Relaxed structures from a DFT study of interstitial H near the interface of SiO2 on Si0.75Ge0.25(001) strained to Si

They can include metastable forms and reference structures, such as a clean host or a free molecule. Learned potentials proposed many of the starting structures, and made any amorphous part.

A periodic cell (Ge20H7O69Si113, net moment 1 μB), relaxed in r2SCAN:
209
Lattice="10.8886 0 0 0 10.8886 0 0.5327 0.1803 30.2467" pbc="T T T"
O 2.863 8.241 0.106
O 8.407 2.7 0.216
Si 1.723 7.131 0.596
Si 4.454 4.139 0.666
Si 3.984 9.341 0.664
Si 1.362 1.375 0.767
Si 7.308 1.582 0.766
Si 7.492 7.392 0.794
Si 9.188 9.091 0.829
Si 9.481 3.792 0.873
Si 2.849 5.43 1.845
Si 2.848 0.04 1.986
Si 5.723 2.771 2.05
Si 8.353 5.525 1.98
Si 0.149 8.195 1.989
Si 5.607 8.211 1.96
Si 8.31 10.853 2.111
Si 0.059 2.616 2.219
Si 4.243 1.415 3.324
Si 1.541 4.08 3.321
Si 4.226 6.788 3.268
Si 7.042 4.144 3.406
Si 9.731 6.808 3.387
Si 6.879 9.549 3.425
Si 1.504 9.554 3.365
Si 9.619 1.284 3.545
Si 2.908 2.769 4.703
Ge 5.553 5.44 4.738
Si 2.899 8.172 4.661
Si 8.328 8.189 4.702
Si 8.327 2.761 4.797
Ge 0.163 5.404 4.765
Ge 0.139 10.817 4.847
Ge 5.524 10.911 4.79
Ge 1.544 1.402 6.144
Ge 1.557 6.836 6.134
Ge 6.97 6.841 6.139
Si 4.173 9.499 6.146
Ge 6.943 1.412 6.184
Si 4.21 4.08 6.161
Si 9.683 4.058 6.19
Si 9.625 9.473 6.195
Si 2.884 5.441 7.538
Si 8.318 5.425 7.518
Si 11.015 8.149 7.528
Si 5.559 8.188 7.52
Si 2.857 10.87 7.526
Si 8.305 10.88 7.542
Si 0.143 2.721 7.554
Si 5.556 2.756 7.551
Si 4.192 1.38 8.868
Si 9.649 1.368 8.908
Si 1.527 4.066 8.89
Si 6.962 4.081 8.894
Si 4.216 6.83 8.903
Si 9.659 6.791 8.878
Si 1.489 9.512 8.88
Si 6.928 9.529 8.889
Si 8.301 8.157 10.216
Si 2.887 2.733 10.268
Si 8.308 2.741 10.284
Ge 5.578 5.432 10.284
Ge 11.008 5.396 10.264
Si 2.857 8.197 10.266
Ge 5.529 10.902 10.261
Ge 10.999 10.852 10.288
Si 9.598 9.469 11.642
Ge 1.534 1.366 11.675
Ge 6.895 1.411 11.695
Si 4.222 4.063 11.689
Si 9.659 4.059 11.699
Ge 1.517 6.789 11.665
Ge 6.978 6.828 11.692
Si 4.167 9.563 11.678
Si 11.036 2.712 13.043
Si 10.937 8.099 13
Si 5.553 8.23 12.991
Si 8.223 10.816 12.981
Si 2.911 5.426 13.06
Si 8.335 5.424 13.09
Si 2.858 10.898 13.129
Si 5.535 2.775 13.154
Si 9.601 1.284 14.247
Si 1.416 9.427 14.309
Si 1.552 4.053 14.399
Si 4.263 6.883 14.366
Si 6.874 9.524 14.423
Si 6.973 4.128 14.495
Si 9.643 6.798 14.489
Si 4.181 1.415 14.554
Si 10.89 10.745 15.58
Si 8.365 2.645 15.698
Si 2.799 8.155 15.697
Ge 11.087 5.411 15.804
Ge 5.761 5.73 15.834
Si 8.264 8.213 15.797
Si 3.02 2.97 15.936
Ge 5.574 10.913 15.902
O 1.065 0.878 16.302
Si 10.066 3.623 16.967
Si 4.2 4.598 17.076
Si 1.808 6.568 17.114
Si 3.95 9.609 17.092
Si 9.408 9.752 17.088
Si 7.291 1.157 17.152
Si 0.799 2.015 17.424
O 2.31 2.624 17.44
Ge 6.925 7.174 17.491
O 3.022 5.602 17.651
O 8.362 10.9 17.656
H 3.023 10.53 17.809
H 9.645 3.984 18.334
O 5.005 3.973 18.351
O 1.094 7.204 18.436
O 9.983 8.965 18.416
O 6.793 2.001 18.464
Si 5.329 8.558 18.607
O 11.181 1.237 18.755
Si 6.306 3.402 19.107
O 7.535 4.468 19.16
O 9.577 6.414 19.198
Si 10.62 7.667 19.157
Si 7.992 6.027 19.368
O 5.928 9.846 19.466
O 4.739 7.533 19.766
Si 10.893 1.255 20.333
O 5.823 3.118 20.613
O 9.303 1.19 20.706
O 11.031 8.138 20.654
O 0.632 2.616 20.909
O 0.68 10.794 20.943
O 4.629 0.793 21.018
O 7.719 6.336 20.961
Si 5.62 10.41 20.954
O 3.229 2.971 21.254
Si 4.542 7.675 21.369
Si 4.693 2.349 21.461
O 1.569 4.974 21.633
Si 10.922 9.453 21.582
O 7.015 10.899 21.591
O 3.018 7.275 21.735
Si 8.575 0.26 21.824
Si 1.752 3.354 21.794
O 4.911 9.204 21.787
O 9.342 9.724 21.856
O 5.492 6.676 22.208
Si 6.994 6.121 22.393
Si 2.297 6.084 22.554
O 6.966 4.566 22.875
O 5.182 2.537 23.002
O 0.793 9.197 22.979
O 8.73 0.978 23.265
O 1.486 2.846 23.309
O 3.421 5.262 23.383
O 1.287 6.706 23.647
O 7.693 6.976 23.585
Si 6.17 3.519 23.827
H 1.995 3.234 24.029
Si 0.645 8.098 24.144
O 9.991 7.834 24.456
Si 8.054 1.221 24.695
O 7.184 2.58 24.676
O 5.306 4.373 24.902
Si 3.878 5.118 24.913
Si 8.575 7.258 24.905
O 7.167 10.817 25.137
O 1.354 8.644 25.476
O 2.718 4.164 25.566
O 3.988 6.566 25.617
O 9.299 1.468 25.733
O 8.773 5.867 25.73
O 7.928 8.38 25.888
O 5.41 8.844 25.951
H 2.849 10.637 25.98
Si 6.858 9.567 26.139
O 0.776 2.58 26.557
Si 2.148 9.501 26.581
Si 4.506 7.688 26.671
Si 10.099 2.322 26.812
Si 2.058 3.549 26.908
O 9.34 3.678 27.185
Si 8.977 5.284 27.222
O 3.216 8.477 27.274
O 3.162 2.624 27.621
O 1.049 10.126 27.629
O 6.947 10.2 27.633
O 5.304 4.205 27.652
O 1.614 4.787 27.82
O 5.368 6.887 27.791
O 10.206 6.071 27.939
O 5.453 1.495 27.979
O 7.599 5.445 28.027
O 10.074 1.19 28.162
Si 4.629 2.856 28.272
Si 6.019 5.504 28.348
H 9.197 1.167 28.626
Si 6.236 0.277 28.728
Si 0.602 5.57 28.816
Si 11.104 10.755 28.833
O 1.432 6.772 29.497
O 10.024 9.776 29.472
O 7.443 0.989 29.571
H 7.747 7.352 29.599
O 5.216 10.29 29.615
O 4.507 3.14 29.85
O 1.092 0.577 29.927
O 10.936 4.49 29.864
O 5.801 5.401 29.948
H 2.463 2.594 30.155

A periodic cell (Ge20H7O69Si113, charge -1), relaxed in r2SCAN:
209
Lattice="10.8886 0 0 0 10.8886 0 0.5327 0.1803 30.2467" pbc="T T T"
O 2.841 8.242 0.116
O 8.337 2.728 0.256
Si 4.014 9.384 0.489
Si 1.682 7.165 0.571
Si 1.294 1.282 0.715
Si 4.397 4.184 0.675
Si 7.253 1.593 0.811
Si 9.467 3.789 0.823
Si 7.469 7.4 0.761
Si 9.145 9.139 0.758
Si 2.887 0.055 1.919
Si 2.826 5.494 1.87
Si 5.59 8.254 1.907
Si 8.357 5.55 1.958
Si 0.12 8.251 1.959
Si 5.701 2.832 2.072
Si 8.326 10.894 2.127
Si 0.072 2.63 2.179
Si 4.233 1.436 3.307
Si 1.522 4.107 3.312
Si 4.238 6.838 3.261
Si 1.517 9.599 3.32
Si 7.03 4.196 3.406
Si 9.733 6.837 3.365
Si 6.871 9.574 3.395
Si 9.653 1.308 3.542
Si 2.898 2.788 4.7
Ge 5.559 5.491 4.743
Si 2.895 8.215 4.652
Si 8.318 8.214 4.7
Ge 5.526 0.05 4.774
Si 8.335 2.787 4.784
Ge 0.159 5.439 4.758
Ge 0.171 10.845 4.842
Si 4.216 4.107 6.146
Ge 1.561 6.863 6.121
Ge 6.971 6.873 6.148
Si 4.177 9.536 6.141
Ge 1.55 1.427 6.154
Ge 6.949 1.432 6.168
Si 9.683 4.089 6.183
Si 9.638 9.502 6.179
Si 5.566 2.779 7.543
Si 2.889 5.47 7.533
Si 8.321 5.455 7.525
Si 0.134 8.174 7.526
Si 5.563 8.223 7.527
Si 2.868 10.901 7.537
Si 8.313 10.906 7.537
Si 0.146 2.749 7.557
Si 4.207 1.404 8.875
Si 9.655 1.388 8.913
Si 1.534 4.091 8.892
Si 6.966 4.101 8.898
Si 9.671 6.812 8.882
Si 4.223 6.851 8.905
Si 1.495 9.534 8.884
Si 6.937 9.557 8.893
Si 8.31 8.179 10.22
Si 2.897 2.756 10.272
Si 8.312 2.759 10.291
Ge 11.019 5.418 10.272
Ge 5.585 5.453 10.288
Si 2.864 8.215 10.273
Ge 5.542 10.926 10.272
Ge 11.008 10.874 10.294
Si 9.61 9.486 11.648
Ge 1.546 1.384 11.679
Ge 6.906 1.428 11.709
Si 4.232 4.082 11.696
Si 9.669 4.074 11.704
Ge 1.528 6.804 11.675
Ge 6.99 6.842 11.695
Si 4.179 9.579 11.682
Si 10.947 8.112 13.009
Si 5.564 8.241 12.997
Si 8.236 10.831 12.993
Si 11.047 2.725 13.05
Si 2.92 5.439 13.073
Si 8.343 5.437 13.097
Si 2.867 10.912 13.135
Si 5.544 2.79 13.166
Si 9.617 1.295 14.26
Si 1.428 9.438 14.318
Si 1.563 4.059 14.412
Si 4.276 6.892 14.376
Si 6.888 9.528 14.428
Si 6.985 4.139 14.506
Si 9.656 6.804 14.499
Si 4.189 1.424 14.566
Si 10.901 10.749 15.594
Si 8.377 2.652 15.709
Si 2.809 8.162 15.704
Ge 11.095 5.411 15.819
Ge 5.77 5.736 15.847
Si 8.272 8.212 15.806
Ge 5.583 10.914 15.903
Si 3.02 2.969 15.957
O 1.074 0.877 16.325
Si 10.081 3.617 16.986
Si 4.207 4.598 17.087
Si 1.816 6.575 17.124
Si 3.967 9.608 17.1
Si 9.418 9.748 17.097
Si 7.299 1.154 17.151
Si 0.803 1.999 17.463
O 2.311 2.621 17.46
Ge 6.944 7.167 17.504
O 3.03 5.607 17.653
O 8.371 10.899 17.651
H 3.042 10.534 17.811
H 9.659 3.99 18.348
O 5.011 3.97 18.356
O 1.103 7.213 18.44
O 9.99 8.958 18.419
O 6.788 1.992 18.454
Si 5.348 8.553 18.614
O 11.174 1.209 18.779
Si 6.31 3.39 19.114
O 7.545 4.45 19.132
O 9.589 6.407 19.185
Si 10.628 7.665 19.173
Si 8.01 6.001 19.381
O 5.944 9.842 19.461
O 4.762 7.515 19.751
Si 10.902 1.23 20.373
O 5.837 3.097 20.614
O 11.033 8.127 20.665
O 9.318 1.174 20.76
O 0.659 2.602 20.897
O 4.64 0.775 21.007
O 7.75 6.272 20.97
Si 5.636 10.395 20.962
O 0.689 10.766 20.973
O 3.247 2.961 21.215
Si 4.568 7.643 21.363
Si 4.7 2.33 21.467
O 1.576 4.955 21.648
Si 10.926 9.428 21.625
O 7.03 10.881 21.586
O 3.044 7.236 21.706
Si 1.778 3.335 21.797
O 4.928 9.176 21.772
Si 8.583 0.24 21.884
O 9.346 9.699 21.874
O 5.526 6.639 22.175
Si 7.011 6.051 22.407
Si 2.343 6.053 22.561
O 6.965 4.493 22.864
O 5.173 2.504 23.004
O 0.793 9.147 23.013
O 8.714 0.926 23.324
O 1.534 2.781 23.288
O 3.486 5.207 23.331
O 7.709 6.892 23.59
O 1.386 6.693 23.682
Si 6.182 3.457 23.853
H 1.969 3.181 24.051
Si 0.662 8.045 24.19
O 10.018 7.679 24.422
O 7.164 2.503 24.695
Si 8.06 1.154 24.791
O 5.33 4.342 24.907
Si 3.896 5.077 24.886
Si 8.595 7.152 24.922
O 7.189 10.727 25.185
O 2.723 4.144 25.51
O 1.295 8.622 25.538
O 3.96 6.528 25.565
O 8.767 5.755 25.739
O 9.316 1.433 25.764
O 5.438 8.709 25.796
O 7.97 8.287 25.877
H 2.761 10.627 26.025
Si 6.861 9.446 26.155
O 0.684 2.738 26.366
Si 4.513 7.647 26.608
Si 2.123 9.466 26.651
Si 1.942 3.631 26.835
Si 10.11 2.245 26.903
O 3.249 8.441 27.235
O 9.322 3.614 27.282
Si 8.922 5.186 27.251
H 7.299 1.222 27.681
O 2.948 2.735 27.694
O 5.185 4.148 27.705
O 1.509 4.934 27.68
O 5.33 6.827 27.746
O 6.801 9.889 27.684
O 1.101 9.98 27.798
O 7.518 5.364 28.009
O 10.067 6.073 28.015
O 10.373 1.215 28.132
O 5.067 1.415 28.122
Si 4.426 2.841 28.347
Si 5.946 5.446 28.328
Si 6.341 0.395 28.531
Si 0.533 5.597 28.781
Si 11.029 10.787 28.821
O 9.914 9.767 29.421
O 1.366 6.777 29.512
O 5.199 10.239 29.458
H 7.739 7.326 29.574
O 10.963 4.469 29.843
O 7.111 0.859 29.938
O 4.3 3.231 29.925
O 5.755 5.412 29.947
H 2.277 2.412 29.952
O 0.953 0.334 30.147

A periodic cell (Ge20H7O69Si113, charge -1), relaxed in r2SCAN:
209
Lattice="10.8886 0 0 0 10.8886 0 0.5327 0.1803 30.2467" pbc="T T T"
O 2.776 8.239 0.172
O 8.287 2.766 0.278
Si 1.61 7.157 0.607
Si 3.922 9.351 0.609
Si 1.254 1.292 0.702
Si 4.393 4.158 0.737
Si 9.115 9.157 0.735
Si 7.192 1.639 0.793
Si 9.424 3.826 0.826
Si 7.437 7.416 0.756
Si 2.79 5.486 1.871
Si 5.56 8.236 1.935
Si 2.816 0.072 1.963
Si 8.306 5.567 1.969
Si 0.063 8.259 1.981
Si 5.656 2.804 2.136
Si 8.258 10.899 2.084
Si 10.919 2.644 2.163
Si 1.486 4.101 3.313
Si 4.187 6.828 3.275
Si 1.456 9.597 3.345
Si 4.188 1.417 3.352
Si 6.991 4.203 3.423
Si 9.683 6.841 3.379
Si 6.835 9.581 3.399
Si 9.592 1.317 3.507
Si 2.851 2.787 4.714
Si 2.852 8.214 4.663
Si 8.276 8.217 4.707
Ge 5.491 0.034 4.797
Si 8.299 2.789 4.784
Ge 0.122 5.435 4.755
Ge 5.513 5.489 4.755
Ge 0.102 10.859 4.834
Ge 1.522 6.854 6.123
Ge 1.5 1.421 6.152
Ge 6.917 1.429 6.169
Si 4.176 4.1 6.152
Si 9.652 4.083 6.183
Ge 6.93 6.872 6.15
Si 4.14 9.522 6.154
Si 9.596 9.502 6.181
Si 5.531 2.772 7.541
Si 2.853 5.463 7.535
Si 8.287 5.451 7.517
Si 5.529 8.212 7.536
Si 10.986 8.17 7.52
Si 2.826 10.896 7.531
Si 8.277 10.902 7.539
Si 11 2.744 7.56
Si 4.173 1.395 8.869
Si 9.625 1.379 8.91
Si 1.503 4.082 8.892
Si 6.936 4.093 8.887
Si 4.192 6.836 8.905
Si 9.638 6.806 8.875
Si 1.462 9.525 8.876
Si 6.907 9.549 8.894
Si 8.283 8.17 10.218
Si 2.869 2.746 10.269
Si 8.283 2.751 10.278
Ge 5.558 5.437 10.281
Ge 10.986 5.412 10.261
Si 2.833 8.206 10.259
Ge 5.513 10.919 10.265
Ge 10.979 10.863 10.287
Si 9.589 9.474 11.645
Ge 1.52 1.367 11.67
Ge 6.887 1.417 11.695
Si 4.213 4.064 11.691
Si 9.642 4.061 11.687
Ge 1.503 6.794 11.657
Ge 6.965 6.824 11.684
Si 4.152 9.564 11.665
Si 11.019 2.711 13.032
Si 2.896 5.431 13.049
Si 10.933 8.097 12.999
Si 5.536 8.223 12.974
Si 8.219 10.827 12.983
Si 8.32 5.417 13.082
Si 2.845 10.893 13.118
Si 5.531 2.77 13.157
Si 9.601 1.288 14.26
Si 1.417 9.419 14.31
Si 1.54 4.047 14.377
Si 4.247 6.878 14.355
Si 6.864 9.511 14.394
Si 4.178 1.391 14.543
Si 6.97 4.12 14.499
Si 9.642 6.779 14.475
Si 10.894 10.733 15.581
Si 8.358 2.638 15.719
Si 2.801 8.148 15.705
Ge 11.081 5.388 15.799
Ge 5.746 5.727 15.812
Si 8.255 8.197 15.754
Si 3.019 2.959 15.895
Ge 5.557 10.867 15.887
O 1.083 0.822 16.337
Si 10.096 3.581 16.97
Si 4.192 4.576 17.047
Si 7.273 1.103 17.124
Si 1.804 6.55 17.104
Si 3.969 9.563 17.134
Si 9.403 9.715 17.055
Si 0.833 1.981 17.443
O 2.334 2.612 17.401
Ge 6.928 7.155 17.436
O 3.018 5.579 17.624
O 8.363 10.865 17.616
H 3.043 10.502 17.824
O 4.978 3.902 18.298
O 6.718 1.895 18.43
H 9.753 3.954 18.353
O 1.096 7.18 18.422
O 9.98 8.916 18.361
Si 5.388 8.532 18.652
O 0.37 1.26 18.806
O 7.557 4.356 18.873
Si 6.299 3.337 19.035
O 9.574 6.365 19.109
Si 10.607 7.63 19.135
Si 7.999 5.904 19.201
O 5.999 9.845 19.443
O 4.885 7.503 19.831
Si 10.959 1.268 20.395
O 5.884 3.127 20.566
O 11 8.115 20.62
O 9.363 1.24 20.716
O 7.606 6.076 20.748
O 4.648 0.811 20.905
Si 5.677 10.455 20.925
O 0.722 2.619 20.971
O 0.688 10.762 20.963
O 3.301 3.024 21.161
Si 4.737 2.353 21.413
O 7.043 0.145 21.533
Si 4.709 7.687 21.451
Si 10.876 9.423 21.574
O 1.68 5.002 21.728
O 9.291 9.722 21.744
Si 8.608 0.303 21.827
Si 1.864 3.377 21.827
O 3.181 7.277 21.787
O 5.004 9.251 21.779
Si 7.133 5.953 22.294
O 5.732 6.777 22.304
Si 2.433 6.118 22.64
O 6.911 4.437 22.821
O 5.172 2.468 22.963
O 0.679 9.138 22.984
O 8.3 6.572 23.198
O 8.829 0.953 23.27
O 1.705 2.809 23.325
O 3.593 5.323 23.434
O 1.423 6.761 23.713
Si 6.189 3.394 23.836
H 2.118 3.256 24.073
Si 0.676 8.106 24.227
O 7.187 2.426 24.639
Si 8.161 1.122 24.744
Si 8.605 7.102 24.708
O 10.09 7.741 24.7
O 5.372 4.251 24.943
Si 4.032 5.147 24.977
O 7.487 8.149 25.072
O 7.438 10.662 25.183
O 1.452 8.797 25.441
O 2.789 4.285 25.589
O 9.393 1.523 25.718
O 8.695 5.783 25.696
O 4.252 6.565 25.693
Si 7.179 9.395 26.272
H 2.937 10.667 26.252
O 0.723 2.84 26.38
O 5.572 8.863 26.358
Si 2.189 9.489 26.699
Si 4.604 7.698 26.828
Si 10.148 2.316 26.878
Si 1.982 3.715 26.863
H 8.313 8.861 27.079
Si 8.905 5.237 27.195
O 9.314 3.659 27.271
O 3.196 8.366 27.312
O 6.912 10.529 27.592
O 2.973 2.77 27.703
O 5.2 4.222 27.764
O 1.554 4.974 27.77
O 1.075 9.98 27.785
O 10.075 6.112 27.946
O 7.533 5.422 28.025
O 10.387 1.265 28.107
O 5.159 1.537 28.096
O 5.268 6.859 28.062
Si 4.432 2.924 28.366
Si 5.989 5.475 28.445
Si 6.079 0.343 28.703
Si 11.381 5.64 28.778
Si 11.008 10.81 28.785
O 9.884 9.809 29.412
O 5.089 10.211 29.528
O 1.279 6.828 29.551
H 7.694 7.348 29.571
O 7.058 1.084 29.776
O 10.887 4.52 29.838
H 2.276 2.415 29.95
O 4.288 3.234 29.957
O 0.935 0.342 30.125
O 5.884 5.315 30.069

A periodic cell (Ge20H7O69Si113, net moment 1 μB), relaxed in r2SCAN:
209
Lattice="10.8886 0 0 0 10.8886 0 0.5327 0.1803 30.2467" pbc="T T T"
O 2.811 8.155 0.142
O 8.311 2.686 0.238
Si 1.162 1.104 0.63
Si 4.367 4.109 0.63
Si 1.653 7.075 0.615
Si 3.93 9.27 0.634
Si 7.242 1.549 0.773
Si 9.432 3.751 0.822
Si 7.434 7.312 0.845
Si 9.109 8.965 1.07
Si 2.802 5.393 1.866
Si 2.763 10.854 1.94
Si 5.643 2.736 2.036
Si 8.312 5.451 2.009
Si 5.554 8.169 1.973
Si 0.057 2.552 2.114
Si 0.124 8.114 2.072
Si 8.263 10.838 2.135
Si 4.161 1.36 3.291
Si 1.487 4.016 3.304
Si 4.184 6.748 3.287
Si 6.968 4.094 3.41
Si 9.685 6.731 3.424
Si 1.472 9.508 3.395
Si 6.828 9.523 3.426
Si 9.618 1.266 3.515
Si 2.859 2.721 4.704
Si 2.864 8.129 4.696
Si 8.283 8.154 4.715
Si 8.294 2.717 4.788
Ge 0.126 5.327 4.78
Ge 5.521 5.413 4.756
Ge 5.456 10.878 4.781
Ge 0.108 10.797 4.851
Ge 1.512 6.78 6.139
Ge 1.507 1.368 6.16
Ge 6.902 1.366 6.167
Si 4.173 4.042 6.157
Si 9.64 4.008 6.205
Ge 6.933 6.811 6.155
Si 9.593 9.446 6.194
Si 4.138 9.47 6.167
Si 5.538 2.728 7.548
Si 2.857 5.411 7.549
Si 8.291 5.402 7.531
Si 10.99 8.121 7.532
Si 5.536 8.166 7.54
Si 2.828 10.848 7.546
Si 8.272 10.854 7.546
Si 11.002 2.687 7.575
Si 9.62 1.336 8.924
Si 4.174 1.359 8.877
Si 1.5 4.041 8.904
Si 6.935 4.058 8.903
Si 4.192 6.803 8.915
Si 9.638 6.768 8.889
Si 1.461 9.486 8.893
Si 6.905 9.508 8.905
Si 8.287 8.142 10.229
Si 2.874 2.718 10.278
Si 8.29 2.727 10.295
Ge 5.564 5.418 10.296
Ge 10.995 5.385 10.278
Si 2.841 8.18 10.278
Ge 10.981 10.833 10.303
Ge 5.516 10.892 10.275
Ge 1.522 1.352 11.684
Ge 6.881 1.403 11.706
Si 9.646 4.048 11.709
Si 4.209 4.053 11.7
Ge 1.505 6.777 11.678
Ge 6.967 6.814 11.704
Si 9.585 9.453 11.656
Si 4.155 9.551 11.687
Si 10.932 8.091 13.014
Si 5.552 8.228 13.002
Si 8.217 10.815 12.989
Si 11.035 2.709 13.053
Si 2.906 5.422 13.073
Si 8.331 5.421 13.103
Si 2.853 10.893 13.139
Si 5.533 2.775 13.166
Si 9.6 1.281 14.252
Si 1.413 9.422 14.32
Si 1.549 4.053 14.415
Si 4.264 6.879 14.374
Si 6.874 9.527 14.432
Si 6.971 4.13 14.511
Si 9.644 6.792 14.505
Si 4.18 1.416 14.561
Si 10.897 10.753 15.587
Si 8.376 2.65 15.704
Si 2.806 8.156 15.702
Ge 11.09 5.412 15.828
Ge 5.771 5.746 15.849
Si 8.278 8.228 15.801
Si 3.03 2.976 15.944
Ge 5.58 10.925 15.909
O 1.077 0.896 16.287
Si 10.077 3.616 16.987
Si 4.212 4.606 17.088
Si 1.819 6.578 17.129
Si 3.949 9.623 17.088
Si 9.422 9.766 17.1
Si 7.301 1.17 17.16
Si 0.818 2.01 17.437
O 2.326 2.625 17.446
Ge 6.94 7.205 17.494
O 3.028 5.604 17.659
O 8.368 10.909 17.659
H 3.015 10.545 17.791
O 5.023 3.984 18.357
H 9.649 3.973 18.352
O 1.121 7.235 18.445
O 10.004 8.986 18.423
O 6.821 2.031 18.463
Si 5.346 8.603 18.602
O 11.218 1.212 18.758
Si 6.338 3.435 19.11
O 7.559 4.512 19.14
O 9.608 6.437 19.181
Si 10.647 7.694 19.173
Si 8.021 6.066 19.363
O 5.932 9.905 19.443
O 4.77 7.572 19.753
Si 10.953 1.264 20.347
O 5.884 3.163 20.62
O 9.365 1.213 20.719
O 11.053 8.164 20.668
O 0.714 2.638 20.867
O 7.757 6.399 20.946
Si 5.657 10.458 20.947
O 4.681 0.851 21.035
O 0.735 10.808 20.97
O 3.293 3.037 21.244
Si 4.572 7.721 21.357
Si 4.75 2.407 21.479
O 1.595 5.015 21.639
Si 10.968 9.472 21.618
O 7.071 10.914 21.558
O 3.047 7.317 21.704
Si 8.622 0.291 21.838
Si 1.806 3.394 21.78
O 4.939 9.251 21.768
O 9.392 9.757 21.89
O 5.533 6.73 22.186
Si 7.038 6.192 22.388
Si 2.358 6.119 22.544
O 7.037 4.635 22.852
O 5.253 2.604 23.01
O 0.841 9.199 23.008
O 8.747 1.022 23.267
O 1.538 2.855 23.277
O 3.524 5.288 23.303
O 7.712 7.074 23.57
O 1.413 6.741 23.692
Si 6.255 3.59 23.823
H 1.95 3.286 24.031
Si 0.705 8.107 24.188
O 10.056 7.764 24.437
Si 8.12 1.294 24.719
O 7.269 2.667 24.674
Si 3.981 5.218 24.842
O 5.4 4.462 24.887
Si 8.6 7.318 24.9
O 7.182 10.921 25.163
O 2.81 4.354 25.545
O 4.113 6.693 25.47
O 1.335 8.686 25.544
O 9.362 1.493 25.739
O 8.675 5.932 25.74
H 3.018 10.555 25.808
O 8.03 8.505 25.855
O 5.502 8.892 25.966
Si 6.924 9.649 26.138
O 0.772 2.887 26.193
Si 4.589 7.716 26.63
Si 2.267 9.542 26.556
Si 10.213 2.403 26.763
Si 2.047 3.68 26.79
O 9.354 3.726 27.114
Si 8.951 5.292 27.199
O 3.298 8.473 27.246
O 3.088 2.672 27.506
O 5.302 4.14 27.66
O 5.387 6.836 27.741
O 6.981 10.25 27.663
O 1.391 10.3 27.683
O 1.609 4.836 27.818
O 10.17 6.11 27.909
O 5.3 1.443 28.024
O 10.55 1.485 28.05
O 7.594 5.405 28.063
Si 4.512 2.841 28.25
Si 6.009 5.453 28.328
H 8.945 10.146 28.381
O 9.854 9.845 28.495
Si 11.067 10.917 28.557
Si 6.128 0.244 28.742
Si 0.546 5.577 28.783
O 1.35 6.758 29.533
O 5.123 10.15 29.541
H 7.735 7.307 29.641
O 7.224 0.931 29.701
H 2.274 2.107 29.808
O 4.293 3.165 29.826
O 10.853 4.492 29.821
O 5.737 5.363 29.931
O 0.69 0.215 30.092
